Relaxed crystal structures

ThVB4 (Cmmm), relaxed in r2SCAN:
{"group": "Cmmm", "cell": {"a": 7.465, "b": 9.602, "c": 3.693}, "sites": [["Th", "4i", 0, 0.1976, 0], ["V", "4g", 0.3363, 0, 0], ["B", "4h", 0.1331, 0, 0.5], ["B", "4j", 0, 0.411, 0.5], ["B", "8q", 0.2207, 0.3458, 0.5]]}

ScVB4 (Cmmm), relaxed in r2SCAN:
{"group": "Cmmm", "cell": {"a": 7.236, "b": 9.233, "c": 3.293}, "sites": [["Sc", "4i", 0, 0.1971, 0], ["V", "4g", 0.3306, 0, 0], ["B", "4h", 0.1205, 0, 0.5], ["B", "4j", 0, 0.4042, 0.5], ["B", "8q", 0.2263, 0.3411, 0.5]]}

ZrVB4 (Cmmm), no spin, relaxed in r2SCAN:
{"group": "Cmmm", "cell": {"a": 7.216, "b": 9.238, "c": 3.332}, "sites": [["Zr", "4i", 0, 0.2004, 0], ["V", "4g", 0.3299, 0, 0], ["B", "4h", 0.1203, 0, 0.5], ["B", "4j", 0, 0.4056, 0.5], ["B", "8q", 0.2259, 0.3408, 0.5]]}

LuVB4 (Cmmm), relaxed in r2SCAN:
{"group": "Cmmm", "cell": {"a": 7.302, "b": 9.354, "c": 3.366}, "sites": [["Lu", "4i", 0, 0.197, 0], ["V", "4g", 0.3328, 0, 0], ["B", "4h", 0.1225, 0, 0.5], ["B", "4j", 0, 0.4061, 0.5], ["B", "8q", 0.2249, 0.3421, 0.5]]}

ScMnB4 (Cmmm), relaxed in r2SCAN:
{"group": "Cmmm", "cell": {"a": 7.146, "b": 9.14, "c": 3.228}, "sites": [["Sc", "4i", 0, 0.2006, 0], ["Mn", "4g", 0.3247, 0, 0], ["B", "4h", 0.1222, 0, 0.5], ["B", "4j", 0, 0.4063, 0.5], ["B", "8q", 0.2245, 0.3415, 0.5]]}

LuVB4 (Cmmm), relaxed in PBE:
{"group": "Cmmm", "cell": {"a": 7.318, "b": 9.371, "c": 3.374}, "sites": [["Lu", "4i", 0, 0.197, 0], ["V", "4g", 0.3324, 0, 0], ["B", "4h", 0.1225, 0, 0.5], ["B", "4j", 0, 0.4062, 0.5], ["B", "8q", 0.2252, 0.3421, 0.5]]}

ScCrB4 (Cmmm), relaxed in PBE:
{"group": "Cmmm", "cell": {"a": 7.128, "b": 9.137, "c": 3.301}, "sites": [["Sc", "4i", 0, 0.1985, 0], ["Cr", "4g", 0.3342, 0, 0], ["B", "4h", 0.1232, 0, 0.5], ["B", "4j", 0, 0.406, 0.5], ["B", "8q", 0.2264, 0.342, 0.5]]}

ZrCrB4 (Cmmm), relaxed in r2SCAN:
{"group": "Cmmm", "cell": {"a": 7.169, "b": 9.18, "c": 3.299}, "sites": [["Zr", "4i", 0, 0.1986, 0], ["Cr", "4g", 0.3284, 0, 0], ["B", "4h", 0.1211, 0, 0.5], ["B", "4j", 0, 0.4064, 0.5], ["B", "8q", 0.2244, 0.3413, 0.5]]}
